Relaxed crystal structures

Tl3BrCl2 (P-3m1), relaxed in r2SCAN:
{"group": "P-3m1", "cell": {"a": 5.491, "c": 6.796}, "sites": [["Tl", "1a", 0, 0, 0], ["Tl", "2d", "1/3", "2/3", 0.6804], ["Cl", "2d", "1/3", "2/3", 0.1605], ["Br", "1b", 0, 0, 0.5]]}

Li3IBr2 (P-3m1), relaxed in r2SCAN:
{"group": "P-3m1", "cell": {"a": 4.019, "c": 9.793}, "sites": [["Li", "1a", 0, 0, 0], ["Li", "2d", "1/3", "2/3", 0.6835], ["Br", "2d", "1/3", "2/3", 0.1587], ["I", "1b", 0, 0, 0.5]]}

NaLi2Br3 (P-3m1), relaxed in r2SCAN:
{"group": "P-3m1", "cell": {"a": 3.977, "c": 9.836}, "sites": [["Br", "1a", 0, 0, 0], ["Br", "2d", "1/3", "2/3", 0.6837], ["Li", "2d", "1/3", "2/3", 0.1593], ["Na", "1b", 0, 0, 0.5]]}

CsTl2Cl3 (P-3m1), relaxed in r2SCAN:
{"group": "P-3m1", "cell": {"a": 5.53, "c": 7.102}, "sites": [["Cl", "1a", 0, 0, 0], ["Cl", "2d", "1/3", "2/3", 0.7041], ["Tl", "2d", "1/3", "2/3", 0.1369], ["Cs", "1b", 0, 0, 0.5]]}

CsRb2Cl3 (P-3m1), relaxed in r2SCAN:
{"group": "P-3m1", "cell": {"a": 5.663, "c": 6.972}, "sites": [["Cl", "1a", 0, 0, 0], ["Cl", "2d", "1/3", "2/3", 0.6782], ["Rb", "2d", "1/3", "2/3", 0.1652], ["Cs", "1b", 0, 0, 0.5]]}

Na2LiBr3 (P-3m1), relaxed in r2SCAN:
{"group": "P-3m1", "cell": {"a": 4.088, "c": 10.105}, "sites": [["Br", "1a", 0, 0, 0], ["Br", "2d", "1/3", "2/3", 0.6512], ["Na", "2d", "1/3", "2/3", 0.1738], ["Li", "1b", 0, 0, 0.5]]}
